Relaxed surfaces of KMn4As3 (P4/mmm)

Miller indices refer to the conventional cell with roughly a = 4.2 Å, c = 9.6 Å. A slab's termination, or an adsorbate's site, needn't be the most stable one. Unless it was free, the lattice is the bulk crystal's, which may come from another functional.

A (001) slab (12 As, 4 K and 16 Mn atoms), relaxed in r2SCAN:
32
Lattice="5.9254 0 0 0 5.9254 0 0 0 35.6483" pbc="T T F"
K 0 0 8.254
As 2.963 0 9.836
As 0 2.963 9.836
Mn 1.492 1.492 11.233
Mn 4.433 1.492 11.233
Mn 1.492 4.433 11.233
Mn 4.433 4.433 11.233
As 0 0 12.793
As 2.963 2.963 12.806
Mn 1.479 1.479 14.366
Mn 4.446 1.479 14.366
Mn 1.479 4.446 14.366
Mn 4.446 4.446 14.366
As 2.963 0 15.76
As 0 2.963 15.76
K 0 0 17.828
K 2.963 2.963 17.82
As 2.963 0 19.889
As 0 2.963 19.889
Mn 1.484 1.484 21.282
Mn 4.442 1.484 21.282
Mn 1.484 4.442 21.282
Mn 4.442 4.442 21.282
As 0 0 22.842
As 2.963 2.963 22.855
Mn 1.47 1.47 24.416
Mn 4.455 1.47 24.416
Mn 1.47 4.455 24.416
Mn 4.455 4.455 24.416
As 2.963 0 25.812
As 0 2.963 25.812
K 2.963 2.963 27.394

A (001) slab (6 As, 2 K and 8 Mn atoms), relaxed in r2SCAN with the first 8 atoms held:
16
Lattice="4.1899 0 0 0 4.1899 0 0 0 33.5851" pbc="T T F"
Mn 2.095 0 12.305
Mn 0 2.095 12.305
As 2.095 2.095 13.698
K 0 0 15.761
As 2.095 2.095 17.824
Mn 2.095 0 19.217
Mn 0 2.095 19.217
As 0 0 20.783
As 2.095 2.095 7.862
Mn 2.095 0 9.182
Mn 0 2.095 9.182
As 0 0 10.77
Mn 2.095 0 22.305
Mn 0 2.095 22.304
As 2.095 2.095 23.745
K 0 0 25.329
